Relaxed structures from a DFT study of an adlayer of NO on Al-terminated RuAl(100)

They can include metastable forms and reference structures, such as a clean host or a free molecule. Learned potentials proposed many of the starting structures, and made any amorphous part.

A slab (Al48N8O8Ru36), relaxed in rev-vdW-DF2 with the first 48 atoms held:
100
Lattice="10.7907 0 0 -4.1503 9.9606 0 0 0 25" pbc="T T F"
Al 0 0 6
Al 4.15 0.83 6
Al 8.3 1.66 6
Al 1.66 2.49 6
Al 5.81 3.32 6
Al -0.83 4.15 6
Al 3.32 4.98 6
Al 7.471 5.81 6
Al 0.83 6.64 6
Al 4.98 7.471 6
Al -1.66 8.3 6
Al 2.49 9.131 6
Ru 2.075 0.415 7.496
Ru 6.225 1.245 7.496
Ru -0.415 2.075 7.496
Ru 3.735 2.905 7.496
Ru 7.886 3.735 7.496
Ru 1.245 4.565 7.496
Ru 5.395 5.395 7.496
Ru -1.245 6.225 7.496
Ru 2.905 7.056 7.496
Ru 7.055 7.886 7.496
Ru 0.415 8.716 7.496
Ru 4.565 9.546 7.496
Al 0 0 8.993
Al 4.15 0.83 8.993
Al 8.3 1.66 8.993
Al 1.66 2.49 8.993
Al 5.81 3.32 8.993
Al -0.83 4.15 8.993
Al 3.32 4.98 8.993
Al 7.471 5.81 8.993
Al 0.83 6.64 8.993
Al 4.98 7.471 8.993
Al -1.66 8.3 8.993
Al 2.49 9.131 8.993
Ru 2.075 0.415 10.489
Ru 6.225 1.245 10.489
Ru -0.415 2.075 10.489
Ru 3.735 2.905 10.489
Ru 7.886 3.735 10.489
Ru 1.245 4.565 10.489
Ru 5.395 5.395 10.489
Ru -1.245 6.225 10.489
Ru 2.905 7.056 10.489
Ru 7.055 7.886 10.489
Ru 0.415 8.716 10.489
Ru 4.565 9.546 10.489
Al 4.106 0.809 11.945
Al 5.823 3.37 11.908
Al 3.335 5.01 11.924
Al 8.298 1.636 11.961
Al 1.64 2.459 11.96
Al -0.809 4.113 11.991
Al 7.429 5.84 11.988
Al 0.873 6.618 11.979
Al 4.997 7.467 11.989
Al -1.709 8.321 11.981
Al 2.512 9.129 11.977
Al -4.141 9.952 11.957
Ru 3.804 2.906 13.42
Ru -1.249 6.221 13.415
Ru 2.088 0.437 13.466
Ru 6.153 1.344 13.454
Ru -0.442 2.018 13.459
Ru 7.833 3.683 13.475
Ru 1.33 4.515 13.505
Ru 5.364 5.314 13.477
Ru 2.947 7.049 13.455
Ru 0.39 8.708 13.459
Ru 4.56 9.583 13.471
Ru 7.013 7.933 13.572
N 5.32 0.06 14.873
N 2.665 3.582 14.944
N 8.677 4.968 14.902
Al -0.581 4.045 14.986
Al 7.229 6.021 15.013
Al 0.966 6.472 14.987
Al -1.845 8.394 15.036
Al 2.626 8.988 15.06
Al 1.398 2.345 15.227
Al 8.324 1.724 15.318
Al 3.406 5.193 15.252
Al 5.117 7.551 15.335
Al 6.634 9.801 15.352
Al 4.091 1.256 15.498
O -0.314 7.605 15.465
N 2.291 0.737 15.567
N -0.566 1.696 15.554
N 5.253 4.974 15.639
N 3.206 7.271 15.579
N 4.181 9.83 15.582
Al 5.895 3.244 16.096
O 2.31 6.241 16.339
O -2.536 9.564 16.35
O 7.535 2.847 16.373
O 0.06 2.93 16.356
O 5.95 6.165 16.37
O 5.253 9.09 16.402
O 4.667 2.268 16.758

A slab (Al48N9O9Ru36), relaxed in rev-vdW-DF2 with the first 48 atoms held:
102
Lattice="10.7907 0 0 -4.1503 9.9606 0 0 0 25" pbc="T T F"
Al 0 0 6
Al 4.15 0.83 6
Al 8.3 1.66 6
Al 1.66 2.49 6
Al 5.81 3.32 6
Al -0.83 4.15 6
Al 3.32 4.98 6
Al 7.471 5.81 6
Al 0.83 6.64 6
Al 4.98 7.471 6
Al -1.66 8.3 6
Al 2.49 9.131 6
Ru 2.075 0.415 7.496
Ru 6.225 1.245 7.496
Ru -0.415 2.075 7.496
Ru 3.735 2.905 7.496
Ru 7.886 3.735 7.496
Ru 1.245 4.565 7.496
Ru 5.395 5.395 7.496
Ru -1.245 6.225 7.496
Ru 2.905 7.056 7.496
Ru 7.055 7.886 7.496
Ru 0.415 8.716 7.496
Ru 4.565 9.546 7.496
Al 0 0 8.993
Al 4.15 0.83 8.993
Al 8.3 1.66 8.993
Al 1.66 2.49 8.993
Al 5.81 3.32 8.993
Al -0.83 4.15 8.993
Al 3.32 4.98 8.993
Al 7.471 5.81 8.993
Al 0.83 6.64 8.993
Al 4.98 7.471 8.993
Al -1.66 8.3 8.993
Al 2.49 9.131 8.993
Ru 2.075 0.415 10.489
Ru 6.225 1.245 10.489
Ru -0.415 2.075 10.489
Ru 3.735 2.905 10.489
Ru 7.886 3.735 10.489
Ru 1.245 4.565 10.489
Ru 5.395 5.395 10.489
Ru -1.245 6.225 10.489
Ru 2.905 7.056 10.489
Ru 7.055 7.886 10.489
Ru 0.415 8.716 10.489
Ru 4.565 9.546 10.489
Al 0.006 0 11.987
Al 4.169 0.835 12.002
Al 8.289 1.645 11.992
Al 1.647 2.509 11.995
Al 5.813 3.301 12.002
Al -0.836 4.156 11.985
Al 3.298 4.985 11.995
Al 7.473 5.805 11.983
Al 0.822 6.644 11.984
Al 4.983 7.464 11.987
Al -1.654 8.3 11.983
Al 2.499 9.146 11.992
Ru 2.092 0.43 13.458
Ru -0.434 2.064 13.466
Ru 3.705 2.925 13.484
Ru 7.9 3.733 13.469
Ru 5.388 5.374 13.458
Ru -1.267 6.24 13.489
Ru 2.907 7.077 13.465
Ru 7.061 7.882 13.523
Ru 0.422 8.702 13.469
Ru 4.6 9.522 13.489
Ru 6.231 1.241 13.607
Ru 1.201 4.595 13.568
Al 1.573 2.539 15.214
Al 3.241 5.041 15.214
Al 7.396 5.836 15.214
Al 5.069 7.403 15.225
Al -1.712 8.359 15.215
Al -4.054 9.904 15.225
Al 4.267 0.883 15.341
Al 8.218 1.594 15.337
Al 5.805 3.192 15.34
Al 2.519 9.232 15.337
Al -0.735 4.214 15.353
Al 0.807 6.527 15.353
N 2.321 0.752 15.514
N -0.634 1.733 15.513
N 3.311 3.188 15.549
N 8.122 4.051 15.5
N 5.179 5.038 15.515
N 3.137 7.388 15.513
N 0.214 8.375 15.5
N -1.671 6.509 15.557
N 5.003 9.254 15.557
O 0.087 2.832 16.337
O 7.405 2.973 16.332
O 5.924 6.142 16.339
O 2.399 6.301 16.337
O 0.933 9.451 16.332
O -2.562 9.6 16.339
O 8.041 0.034 16.37
O 4.423 2.446 16.369
O -0.559 5.767 16.387

A slab (Al48N9O9Ru36), relaxed in rev-vdW-DF2 with the first 48 atoms held:
102
Lattice="10.7907 0 0 -4.1503 9.9606 0 0 0 25" pbc="T T F"
Al 0 0 6
Al 4.15 0.83 6
Al 8.3 1.66 6
Al 1.66 2.49 6
Al 5.81 3.32 6
Al -0.83 4.15 6
Al 3.32 4.98 6
Al 7.471 5.81 6
Al 0.83 6.64 6
Al 4.98 7.471 6
Al -1.66 8.3 6
Al 2.49 9.131 6
Ru 2.075 0.415 7.496
Ru 6.225 1.245 7.496
Ru -0.415 2.075 7.496
Ru 3.735 2.905 7.496
Ru 7.886 3.735 7.496
Ru 1.245 4.565 7.496
Ru 5.395 5.395 7.496
Ru -1.245 6.225 7.496
Ru 2.905 7.056 7.496
Ru 7.055 7.886 7.496
Ru 0.415 8.716 7.496
Ru 4.565 9.546 7.496
Al 0 0 8.993
Al 4.15 0.83 8.993
Al 8.3 1.66 8.993
Al 1.66 2.49 8.993
Al 5.81 3.32 8.993
Al -0.83 4.15 8.993
Al 3.32 4.98 8.993
Al 7.471 5.81 8.993
Al 0.83 6.64 8.993
Al 4.98 7.471 8.993
Al -1.66 8.3 8.993
Al 2.49 9.131 8.993
Ru 2.075 0.415 10.489
Ru 6.225 1.245 10.489
Ru -0.415 2.075 10.489
Ru 3.735 2.905 10.489
Ru 7.886 3.735 10.489
Ru 1.245 4.565 10.489
Ru 5.395 5.395 10.489
Ru -1.245 6.225 10.489
Ru 2.905 7.056 10.489
Ru 7.055 7.886 10.489
Ru 0.415 8.716 10.489
Ru 4.565 9.546 10.489
Al 4.165 0.837 11.989
Al 8.299 1.66 11.991
Al 1.659 2.492 11.991
Al 5.81 3.304 11.989
Al -0.816 4.157 11.989
Al 3.319 4.98 11.991
Al 7.47 5.812 11.991
Al 0.829 6.624 11.989
Al 4.995 7.477 11.989
Al -1.662 8.3 11.991
Al 2.49 9.132 11.991
Al 6.64 9.945 11.989
Ru 2.075 0.432 13.459
Ru -0.43 2.069 13.459
Ru 3.752 2.894 13.487
Ru 7.885 3.752 13.459
Ru 5.379 5.389 13.459
Ru -1.228 6.213 13.487
Ru 2.905 7.072 13.459
Ru 0.399 8.709 13.459
Ru 4.582 9.534 13.487
Ru 6.258 1.223 13.572
Ru 1.279 4.543 13.571
Ru 7.088 7.864 13.572
Al 4.191 0.775 15.207
Al 5.876 3.304 15.207
Al -0.79 4.096 15.207
Al 0.896 6.624 15.207
Al 5.021 7.416 15.207
Al -4.084 9.944 15.207
Al 8.171 1.61 15.364
Al 1.657 2.628 15.365
Al 3.191 4.93 15.365
Al 7.467 5.949 15.363
Al -1.789 8.251 15.363
Al 2.487 9.269 15.364
N 2.26 0.779 15.507
N -0.679 1.764 15.506
N 4.149 2.629 15.547
N 8.071 4.099 15.507
N 5.131 5.085 15.507
N -0.831 5.949 15.548
N 3.09 7.419 15.506
N 0.15 8.405 15.507
N 4.979 9.27 15.548
O 0.05 2.857 16.34
O 7.343 3.006 16.34
O 5.86 6.177 16.34
O 2.362 6.325 16.34
O 0.88 9.497 16.34
O -2.618 9.646 16.34
O 8.014 0.053 16.39
O 3.033 3.373 16.39
O -1.947 6.693 16.389

A slab (Al48N9O9Ru36), relaxed in rev-vdW-DF2 with the first 48 atoms held:
102
Lattice="10.7907 0 0 -4.1503 9.9606 0 0 0 25" pbc="T T F"
Al 0 0 6
Al 4.15 0.83 6
Al 8.3 1.66 6
Al 1.66 2.49 6
Al 5.81 3.32 6
Al -0.83 4.15 6
Al 3.32 4.98 6
Al 7.471 5.81 6
Al 0.83 6.64 6
Al 4.98 7.471 6
Al -1.66 8.3 6
Al 2.49 9.131 6
Ru 2.075 0.415 7.496
Ru 6.225 1.245 7.496
Ru -0.415 2.075 7.496
Ru 3.735 2.905 7.496
Ru 7.886 3.735 7.496
Ru 1.245 4.565 7.496
Ru 5.395 5.395 7.496
Ru -1.245 6.225 7.496
Ru 2.905 7.056 7.496
Ru 7.055 7.886 7.496
Ru 0.415 8.716 7.496
Ru 4.565 9.546 7.496
Al 0 0 8.993
Al 4.15 0.83 8.993
Al 8.3 1.66 8.993
Al 1.66 2.49 8.993
Al 5.81 3.32 8.993
Al -0.83 4.15 8.993
Al 3.32 4.98 8.993
Al 7.471 5.81 8.993
Al 0.83 6.64 8.993
Al 4.98 7.471 8.993
Al -1.66 8.3 8.993
Al 2.49 9.131 8.993
Ru 2.075 0.415 10.489
Ru 6.225 1.245 10.489
Ru -0.415 2.075 10.489
Ru 3.735 2.905 10.489
Ru 7.886 3.735 10.489
Ru 1.245 4.565 10.489
Ru 5.395 5.395 10.489
Ru -1.245 6.225 10.489
Ru 2.905 7.056 10.489
Ru 7.055 7.886 10.489
Ru 0.415 8.716 10.489
Ru 4.565 9.546 10.489
Al 1.651 2.462 11.895
Al -0.861 4.158 11.873
Al 3.339 4.967 11.942
Al 5.058 7.516 11.945
Al 10.752 0.02 12.035
Al 4.202 0.804 12.006
Al 8.259 1.645 11.993
Al 5.818 3.238 11.979
Al 7.413 5.843 11.955
Al 0.88 6.619 11.963
Al -1.675 8.382 12.011
Al 2.484 9.122 11.958
Ru 3.69 2.858 13.39
Ru 1.209 4.479 13.353
Ru -1.254 6.176 13.383
Ru 7.117 7.943 13.438
Ru 6.277 1.185 13.517
Ru -0.515 2.232 13.477
Ru 7.848 3.8 13.541
Ru 5.399 5.332 13.513
Ru 3.099 7.063 13.462
Ru 0.415 8.643 13.529
Ru 4.474 9.519 13.515
Ru 2.098 0.673 13.659
N -0.496 7.316 14.801
N 0.715 1.528 14.902
N 6.47 4.302 14.909
N 4.419 6.433 14.869
Al 1.144 6.52 15.07
Al 10.509 0.021 15.246
N 3.274 1.898 15.235
N 1.817 4.758 15.193
Al 4.995 3.079 15.522
N 7.247 8.336 15.486
Al 2.584 8.736 15.543
N 6.245 1.538 15.562
Al 8.113 1.992 15.589
N 4.459 9.099 15.631
Al 3.951 0.166 15.706
Al 1.658 2.921 15.788
Al 5.656 7.42 15.887
Al 3.335 5.502 16.08
Al -1.843 7.736 16.075
O 5.762 0.228 16.286
O 9.071 0.526 16.347
O 2.264 7.11 16.417
Al 7.258 5.033 16.463
O -1.866 5.872 16.624
O 4.12 4.077 16.697
Al -0.99 4.283 16.693
O 8.249 3.423 16.786
O -1.052 9.099 16.806
O 0.456 3.467 17.013
O 6.173 6.24 17.064

A slab (Al48N9O9Ru36), relaxed in rev-vdW-DF2 with the first 48 atoms held:
102
Lattice="10.7907 0 0 -4.1503 9.9606 0 0 0 25" pbc="T T F"
Al 0 0 6
Al 4.15 0.83 6
Al 8.3 1.66 6
Al 1.66 2.49 6
Al 5.81 3.32 6
Al -0.83 4.15 6
Al 3.32 4.98 6
Al 7.471 5.81 6
Al 0.83 6.64 6
Al 4.98 7.471 6
Al -1.66 8.3 6
Al 2.49 9.131 6
Ru 2.075 0.415 7.496
Ru 6.225 1.245 7.496
Ru -0.415 2.075 7.496
Ru 3.735 2.905 7.496
Ru 7.886 3.735 7.496
Ru 1.245 4.565 7.496
Ru 5.395 5.395 7.496
Ru -1.245 6.225 7.496
Ru 2.905 7.056 7.496
Ru 7.055 7.886 7.496
Ru 0.415 8.716 7.496
Ru 4.565 9.546 7.496
Al 0 0 8.993
Al 4.15 0.83 8.993
Al 8.3 1.66 8.993
Al 1.66 2.49 8.993
Al 5.81 3.32 8.993
Al -0.83 4.15 8.993
Al 3.32 4.98 8.993
Al 7.471 5.81 8.993
Al 0.83 6.64 8.993
Al 4.98 7.471 8.993
Al -1.66 8.3 8.993
Al 2.49 9.131 8.993
Ru 2.075 0.415 10.489
Ru 6.225 1.245 10.489
Ru -0.415 2.075 10.489
Ru 3.735 2.905 10.489
Ru 7.886 3.735 10.489
Ru 1.245 4.565 10.489
Ru 5.395 5.395 10.489
Ru -1.245 6.225 10.489
Ru 2.905 7.056 10.489
Ru 7.055 7.886 10.489
Ru 0.415 8.716 10.489
Ru 4.565 9.546 10.489
Al 1.705 2.461 11.925
Al -0.902 4.142 11.852
Al 3.295 5.039 11.948
Al 7.491 5.766 11.919
Al 4.136 0.905 11.999
Al 8.264 1.591 11.984
Al 5.796 3.34 11.992
Al 0.836 6.635 11.978
Al 4.945 7.538 11.974
Al -1.638 8.339 12.012
Al 2.564 9.179 11.958
Al -4.084 9.86 12.053
Ru -0.388 2.112 13.282
Ru 1.078 4.485 13.404
Ru 2.9 7.119 13.439
Ru 0.52 8.772 13.361
Ru 2.147 0.536 13.486
Ru 7.876 3.662 13.468
Ru 5.396 5.49 13.47
Ru -1.242 6.111 13.518
Ru 6.194 1.295 13.585
Ru 3.712 3.094 13.587
Ru 7.128 7.684 13.565
Ru 4.58 9.583 13.584
N 2.193 3.712 14.822
N 8.694 4.741 14.846
N -2.195 7.366 14.901
N 10.054 1.136 14.962
N 4.71 4.45 14.994
N 1.072 9.892 15.002
Al 6.754 9.46 15.338
Al 8.2 1.421 15.36
N 3.289 6.908 15.449
Al -0.912 8.587 15.416
N 2.275 0.98 15.538
Al 4.158 1.395 15.505
Al 0.976 2.406 15.484
Al 5.167 7.082 15.636
Al 2.226 8.487 15.599
N 3.92 9.515 15.649
Al 6.064 3.241 15.69
Al 2.969 5.102 15.815
Al 7.993 6.082 16.052
O 5.179 8.827 16.297
O -2.326 9.631 16.267
Al -1.483 3.834 16.418
O 0.416 7.792 16.448
O 7.796 2.83 16.473
O 6.378 6.248 16.623
O 4.989 2.312 16.701
O -0.007 3.065 16.743
Al 0.326 6.109 16.961
O 1.813 5.329 17.133
O -1.365 5.541 17.165

A slab (Al48N10O10Ru36), relaxed in rev-vdW-DF2 with the first 48 atoms held:
104
Lattice="10.7907 0 0 -4.1503 9.9606 0 0 0 25" pbc="T T F"
Al 0 0 6
Al 4.15 0.83 6
Al 8.3 1.66 6
Al 1.66 2.49 6
Al 5.81 3.32 6
Al -0.83 4.15 6
Al 3.32 4.98 6
Al 7.471 5.81 6
Al 0.83 6.64 6
Al 4.98 7.471 6
Al -1.66 8.3 6
Al 2.49 9.131 6
Ru 2.075 0.415 7.496
Ru 6.225 1.245 7.496
Ru -0.415 2.075 7.496
Ru 3.735 2.905 7.496
Ru 7.886 3.735 7.496
Ru 1.245 4.565 7.496
Ru 5.395 5.395 7.496
Ru -1.245 6.225 7.496
Ru 2.905 7.056 7.496
Ru 7.055 7.886 7.496
Ru 0.415 8.716 7.496
Ru 4.565 9.546 7.496
Al 0 0 8.993
Al 4.15 0.83 8.993
Al 8.3 1.66 8.993
Al 1.66 2.49 8.993
Al 5.81 3.32 8.993
Al -0.83 4.15 8.993
Al 3.32 4.98 8.993
Al 7.471 5.81 8.993
Al 0.83 6.64 8.993
Al 4.98 7.471 8.993
Al -1.66 8.3 8.993
Al 2.49 9.131 8.993
Ru 2.075 0.415 10.489
Ru 6.225 1.245 10.489
Ru -0.415 2.075 10.489
Ru 3.735 2.905 10.489
Ru 7.886 3.735 10.489
Ru 1.245 4.565 10.489
Ru 5.395 5.395 10.489
Ru -1.245 6.225 10.489
Ru 2.905 7.056 10.489
Ru 7.055 7.886 10.489
Ru 0.415 8.716 10.489
Ru 4.565 9.546 10.489
Al 0.069 0.006 11.894
Al 8.273 1.757 11.92
Al 4.078 0.788 11.991
Al 5.833 3.378 11.969
Al -0.794 4.133 11.973
Al 3.334 4.913 12.003
Al 7.46 5.876 11.969
Al 0.786 6.655 11.985
Al 4.959 7.464 11.981
Al -1.673 8.269 11.981
Al 2.424 9.063 12.003
Al 1.688 2.491 12.071
Ru 6.217 1.258 13.418
Ru 4.582 9.677 13.383
Ru -0.478 1.913 13.468
Ru 7.919 3.864 13.456
Ru 1.215 4.643 13.517
Ru 5.431 5.429 13.458
Ru -1.297 6.154 13.521
Ru 2.872 6.974 13.46
Ru 6.992 8.042 13.478
Ru 2.028 0.325 13.565
Ru 3.89 2.818 13.627
Ru 0.296 8.732 13.561
N 7.463 0.498 14.755
Al 4.944 7.511 15.088
Al 2.55 8.806 15.109
N 0.04 2.222 15.347
Al 1.91 2.486 15.258
Al 3.388 4.821 15.275
Al 5.671 3.348 15.41
N 7.45 3.931 15.399
Al 7.452 5.905 15.43
Al -0.821 3.9 15.498
N 5.577 5.793 15.507
N 2.817 6.616 15.549
N 6.524 8.45 15.451
Al 4.345 1.113 15.6
N 0.905 4.784 15.576
N -1.478 5.734 15.554
Al 0.913 6.702 15.618
Al -1.626 8.371 15.614
N 0.119 9.196 15.565
N 1.784 0.184 15.718
Al 10.603 0.389 15.935
O 7.565 7.618 16.244
Al 7.788 1.456 16.334
O 8.4 3.192 16.321
O 2.017 4.052 16.301
O -0.775 6.817 16.331
O 3.593 7.743 16.273
O 1.198 8.494 16.318
O 2.652 1.248 16.434
O 5.889 1.818 16.445
O 4.896 4.745 16.386
O 9.163 0.584 16.938

A slab (Al48N10O10Ru36), relaxed in rev-vdW-DF2 with the first 48 atoms held:
104
Lattice="10.7907 0 0 -4.1503 9.9606 0 0 0 25" pbc="T T F"
Al 0 0 6
Al 4.15 0.83 6
Al 8.3 1.66 6
Al 1.66 2.49 6
Al 5.81 3.32 6
Al -0.83 4.15 6
Al 3.32 4.98 6
Al 7.471 5.81 6
Al 0.83 6.64 6
Al 4.98 7.471 6
Al -1.66 8.3 6
Al 2.49 9.131 6
Ru 2.075 0.415 7.496
Ru 6.225 1.245 7.496
Ru -0.415 2.075 7.496
Ru 3.735 2.905 7.496
Ru 7.886 3.735 7.496
Ru 1.245 4.565 7.496
Ru 5.395 5.395 7.496
Ru -1.245 6.225 7.496
Ru 2.905 7.056 7.496
Ru 7.055 7.886 7.496
Ru 0.415 8.716 7.496
Ru 4.565 9.546 7.496
Al 0 0 8.993
Al 4.15 0.83 8.993
Al 8.3 1.66 8.993
Al 1.66 2.49 8.993
Al 5.81 3.32 8.993
Al -0.83 4.15 8.993
Al 3.32 4.98 8.993
Al 7.471 5.81 8.993
Al 0.83 6.64 8.993
Al 4.98 7.471 8.993
Al -1.66 8.3 8.993
Al 2.49 9.131 8.993
Ru 2.075 0.415 10.489
Ru 6.225 1.245 10.489
Ru -0.415 2.075 10.489
Ru 3.735 2.905 10.489
Ru 7.886 3.735 10.489
Ru 1.245 4.565 10.489
Ru 5.395 5.395 10.489
Ru -1.245 6.225 10.489
Ru 2.905 7.056 10.489
Ru 7.055 7.886 10.489
Ru 0.415 8.716 10.489
Ru 4.565 9.546 10.489
Al 7.478 5.815 11.931
Al -1.664 8.31 11.936
Al 4.165 0.842 11.993
Al 8.3 1.668 11.999
Al 1.694 2.506 12.006
Al 5.803 3.287 11.973
Al -0.838 4.189 11.986
Al 3.346 4.964 12.023
Al 0.8 6.651 11.98
Al 4.981 7.441 12.005
Al 2.461 9.132 12.001
Al 6.636 9.957 11.996
Ru -0.387 2.117 13.434
Ru 2.081 0.387 13.456
Ru 6.247 1.234 13.509
Ru 7.874 3.774 13.488
Ru 1.212 4.606 13.494
Ru 5.514 5.346 13.497
Ru -1.304 6.3 13.536
Ru 2.865 7.046 13.464
Ru 7.093 7.861 13.47
Ru 0.331 8.733 13.48
Ru 4.537 9.542 13.506
Ru 3.771 2.894 13.609
Al 4.918 7.478 15.113
Al 10.7 0.069 15.153
Al 8.396 1.45 15.23
Al 1.812 2.506 15.294
Al 3.345 4.802 15.288
Al 2.631 9.011 15.315
Al 4.118 1.014 15.357
Al 5.663 3.285 15.442
N 8.264 3.312 15.427
Al -0.811 4.099 15.428
Al 0.973 6.709 15.443
N 1.781 0.153 15.497
N -0.082 2.339 15.497
N 0.954 4.799 15.544
N 5.585 5.733 15.529
N -0.918 6.607 15.509
N 2.861 6.632 15.522
N 6.589 8.195 15.498
Al -1.748 8.315 15.479
N 0.03 9.086 15.477
N 6.611 0.916 15.583
Al 7.468 5.718 15.813
O 1.103 8.408 16.244
O 9.948 1.279 16.332
O 7.221 3.898 16.295
O 1.997 4.048 16.346
O 2.518 1.168 16.363
O 5.498 1.677 16.416
O 4.825 4.702 16.377
O -1.544 5.534 16.368
O 7.596 7.508 16.399
O 3.582 7.713 16.352

A slab (Al48N10O10Ru36), relaxed in rev-vdW-DF2 with the first 48 atoms held:
104
Lattice="10.7907 0 0 -4.1503 9.9606 0 0 0 25" pbc="T T F"
Al 0 0 6
Al 4.15 0.83 6
Al 8.3 1.66 6
Al 1.66 2.49 6
Al 5.81 3.32 6
Al -0.83 4.15 6
Al 3.32 4.98 6
Al 7.471 5.81 6
Al 0.83 6.64 6
Al 4.98 7.471 6
Al -1.66 8.3 6
Al 2.49 9.131 6
Ru 2.075 0.415 7.496
Ru 6.225 1.245 7.496
Ru -0.415 2.075 7.496
Ru 3.735 2.905 7.496
Ru 7.886 3.735 7.496
Ru 1.245 4.565 7.496
Ru 5.395 5.395 7.496
Ru -1.245 6.225 7.496
Ru 2.905 7.056 7.496
Ru 7.055 7.886 7.496
Ru 0.415 8.716 7.496
Ru 4.565 9.546 7.496
Al 0 0 8.993
Al 4.15 0.83 8.993
Al 8.3 1.66 8.993
Al 1.66 2.49 8.993
Al 5.81 3.32 8.993
Al -0.83 4.15 8.993
Al 3.32 4.98 8.993
Al 7.471 5.81 8.993
Al 0.83 6.64 8.993
Al 4.98 7.471 8.993
Al -1.66 8.3 8.993
Al 2.49 9.131 8.993
Ru 2.075 0.415 10.489
Ru 6.225 1.245 10.489
Ru -0.415 2.075 10.489
Ru 3.735 2.905 10.489
Ru 7.886 3.735 10.489
Ru 1.245 4.565 10.489
Ru 5.395 5.395 10.489
Ru -1.245 6.225 10.489
Ru 2.905 7.056 10.489
Ru 7.055 7.886 10.489
Ru 0.415 8.716 10.489
Ru 4.565 9.546 10.489
Al -1.712 8.296 11.833
Al -0.009 0.019 11.911
Al 8.305 1.687 11.925
Al 5.831 3.376 11.919
Al 0.898 6.627 11.876
Al 4.229 0.762 11.963
Al 1.647 2.548 11.979
Al -0.825 4.115 11.952
Al 3.317 4.939 12.001
Al 7.433 5.807 11.98
Al 4.952 7.449 12.016
Al 2.418 9.102 12.05
Ru 2.129 0.375 13.365
Ru -0.418 2.047 13.379
Ru -1.126 6.309 13.375
Ru 6.348 1.384 13.529
Ru 3.882 2.764 13.523
Ru 7.849 3.722 13.537
Ru 1.19 4.638 13.472
Ru 5.37 5.4 13.471
Ru 2.827 7.006 13.504
Ru 7.08 7.997 13.534
Ru 4.592 9.628 13.52
Ru 0.099 8.482 13.558
N -1.82 5.039 14.662
N 2.868 1.55 14.751
N 5.933 8.964 14.868
N 7.462 0.53 14.993
Al 1.443 2.658 15.002
Al 3.27 4.794 15.203
Al 4.915 7.405 15.193
Al 2.504 8.832 15.237
Al 7.337 5.525 15.417
Al -0.905 3.688 15.529
N -0.08 8.972 15.49
N -0.193 1.895 15.558
N 7.196 3.574 15.633
N 0.741 4.691 15.593
N 5.484 5.655 15.564
N 2.657 6.566 15.578
O 7.677 7.279 15.592
Al 5.404 2.899 15.801
Al 8.741 1.267 16.142
Al 0.792 6.58 16.076
Al 0.149 0.077 16.244
Al 3.51 0.652 16.215
Al -1.647 8.012 16.224
O 1.937 3.92 16.261
O 4.718 4.591 16.337
O 3.512 7.664 16.326
O 1.098 8.491 16.322
O 8.354 3.027 16.443
O -2.265 9.704 16.701
O 4.715 1.701 16.865
O -0.728 6.721 16.921
O 9.508 0.175 17.247

A slab (Al48N10O10Ru36), relaxed in rev-vdW-DF2 with the first 48 atoms held:
104
Lattice="10.7907 0 0 -4.1503 9.9606 0 0 0 25" pbc="T T F"
Al 0 0 6
Al 4.15 0.83 6
Al 8.3 1.66 6
Al 1.66 2.49 6
Al 5.81 3.32 6
Al -0.83 4.15 6
Al 3.32 4.98 6
Al 7.471 5.81 6
Al 0.83 6.64 6
Al 4.98 7.471 6
Al -1.66 8.3 6
Al 2.49 9.131 6
Ru 2.075 0.415 7.496
Ru 6.225 1.245 7.496
Ru -0.415 2.075 7.496
Ru 3.735 2.905 7.496
Ru 7.886 3.735 7.496
Ru 1.245 4.565 7.496
Ru 5.395 5.395 7.496
Ru -1.245 6.225 7.496
Ru 2.905 7.056 7.496
Ru 7.055 7.886 7.496
Ru 0.415 8.716 7.496
Ru 4.565 9.546 7.496
Al 0 0 8.993
Al 4.15 0.83 8.993
Al 8.3 1.66 8.993
Al 1.66 2.49 8.993
Al 5.81 3.32 8.993
Al -0.83 4.15 8.993
Al 3.32 4.98 8.993
Al 7.471 5.81 8.993
Al 0.83 6.64 8.993
Al 4.98 7.471 8.993
Al -1.66 8.3 8.993
Al 2.49 9.131 8.993
Ru 2.075 0.415 10.489
Ru 6.225 1.245 10.489
Ru -0.415 2.075 10.489
Ru 3.735 2.905 10.489
Ru 7.886 3.735 10.489
Ru 1.245 4.565 10.489
Ru 5.395 5.395 10.489
Ru -1.245 6.225 10.489
Ru 2.905 7.056 10.489
Ru 7.055 7.886 10.489
Ru 0.415 8.716 10.489
Ru 4.565 9.546 10.489
Al 4.104 0.759 11.933
Al -0.764 4.143 11.904
Al 7.425 5.879 11.909
Al 10.771 0.017 11.996
Al 8.293 1.725 11.991
Al 1.724 2.502 12.008
Al 5.889 3.39 11.958
Al 3.357 4.933 12.02
Al 0.786 6.636 12.001
Al 4.946 7.453 12.012
Al -1.669 8.271 11.986
Al 2.422 9.103 11.976
Ru 2.061 0.401 13.447
Ru -0.399 2.127 13.437
Ru 6.083 1.302 13.466
Ru 8.064 3.972 13.518
Ru 1.25 4.545 13.502
Ru 5.464 5.381 13.498
Ru 2.839 7.016 13.457
Ru 7.022 7.918 13.451
Ru 0.354 8.723 13.506
Ru 4.451 9.594 13.46
Ru 3.972 2.764 13.576
Ru -1.329 6.099 13.561
N 7.212 0.465 14.936
Al 10.691 0.093 15.127
Al 1.764 2.38 15.135
Al 3.447 4.893 15.099
Al 4.873 7.5 15.085
Al 8.542 1.643 15.162
Al 2.412 8.787 15.289
N 8.218 3.433 15.449
Al -1.772 8.331 15.395
N 1.739 0.158 15.5
N -0.122 2.375 15.523
N 1.763 4.209 15.506
N 5.527 5.78 15.546
N -0.938 6.637 15.525
N 2.766 6.635 15.526
N 6.522 8.238 15.475
N 0.019 9.092 15.506
Al -0.766 4.17 15.612
Al 4.127 1.012 15.687
Al 5.566 3.258 15.84
Al 7.396 5.767 15.798
Al 0.909 6.579 15.829
O 9.902 1.255 16.341
O 7.542 7.559 16.334
O 3.551 7.747 16.331
O 2.421 1.188 16.39
O 7.188 3.968 16.36
O 4.725 4.791 16.424
O -1.641 5.624 16.41
O 1.013 8.364 16.416
O 0.771 4.854 16.475
O 5.198 1.849 16.74
